Relaxed point defects in PtSnO4 (P2/m)

Each is one defect in a periodic cell, named by the atoms that it adds and removes. Nearby atoms may have rearranged, and its site needn't be the most stable one. Unless it was free, the lattice is the bulk crystal's, which may come from another functional.

One O vacancy (O63Pt16Sn16), relaxed in r2SCAN:
95
Lattice="9.2434 -6.3938 -0.015 -9.2434 -6.3938 0.015 0.0654 6.3938 -9.3327" pbc="T T T"
Pt -4.563 -3.191 -9.318
Pt 4.68 -0.006 -9.333
Pt -4.567 0.09 -9.311
Pt -4.567 3.107 -9.311
O -0.856 -4.795 -8.519
O -5.485 -1.578 -8.519
O -0.857 -1.601 -8.524
O 3.759 -1.619 -8.534
O -0.852 1.598 -8.524
O 3.751 1.598 -8.519
O -0.857 4.798 -8.524
O 1.438 -6.371 -7.884
O -3.213 -3.197 -7.852
O 1.438 -3.22 -7.884
O 6.033 -3.23 -7.859
O 1.408 -0.003 -7.86
O 6.03 0 -7.867
O 1.408 3.2 -7.86
O -3.211 0.034 -7.844
Sn -2.263 -4.795 -6.993
Sn 2.316 -4.795 -6.952
Sn -6.864 -1.599 -7.009
Sn -2.273 -1.59 -7.01
Sn 2.379 -1.598 -7.024
Sn 6.97 -1.606 -7.025
Sn -2.235 1.598 -6.983
Sn 2.36 1.598 -7.004
O 3.326 -3.219 -6.164
O -1.317 -6.4 -6.137
O -5.94 -3.193 -6.122
O -1.317 -3.191 -6.137
O -5.917 0.022 -6.149
O -1.309 -0.007 -6.134
O 3.304 -0.003 -6.137
O -1.309 3.204 -6.134
O 0.961 -7.984 -5.493
O -3.661 -4.795 -5.47
O 0.947 -4.795 -5.462
O 5.585 -4.795 -5.481
O -3.662 -1.594 -5.472
O 0.961 -1.606 -5.493
O 5.581 -1.603 -5.487
O 0.962 1.598 -5.477
Pt 0.029 -6.401 -4.661
Pt -9.206 -3.192 -4.655
Pt -4.586 -3.195 -4.661
Pt 0.029 -3.19 -4.661
Pt 4.66 -3.202 -4.674
Pt -4.583 0.005 -4.659
Pt 0.037 -0.005 -4.67
Pt 4.657 -0.002 -4.676
O -0.894 -7.994 -3.853
O -5.508 -4.795 -3.856
O -0.891 -4.795 -3.85
O 3.728 -4.795 -3.865
O -0.894 -1.597 -3.853
O 3.732 -1.6 -3.863
O -5.511 -1.597 -3.848
O -0.883 1.598 -3.85
O 1.383 -9.58 -3.205
O -3.239 -6.393 -3.19
O 1.386 -6.403 -3.196
O 6.006 -6.393 -3.211
O -3.239 -3.198 -3.19
O 1.386 -3.187 -3.196
O 6.006 -3.198 -3.211
O 1.383 -0.011 -3.205
Sn -6.931 -4.795 -2.355
Sn -2.304 -7.993 -2.317
Sn 2.346 -8.001 -2.321
Sn -2.289 -4.795 -2.336
Sn 2.322 -4.795 -2.337
Sn 6.945 -4.795 -2.339
Sn -2.304 -1.598 -2.317
Sn 2.346 -1.589 -2.321
O -1.341 -9.593 -1.471
O -5.985 -6.354 -1.451
O -1.349 -6.392 -1.469
O 3.272 -6.392 -1.472
O -5.985 -3.237 -1.451
O -1.349 -3.199 -1.469
O 3.272 -3.199 -1.472
O -1.341 0.002 -1.471
O 0.932 -11.189 -0.811
O -3.699 -8.023 -0.8
O 0.928 -7.996 -0.811
O 5.544 -7.962 -0.815
O -3.685 -4.795 -0.787
O 0.924 -4.795 -0.813
O 5.542 -4.795 -0.811
O 0.928 -1.594 -0.811
Pt 0.003 -9.596 -0.005
Pt -9.24 -6.389 0.01
Pt 0.002 -6.395 -0.001
Pt 0.002 -3.196 -0.001
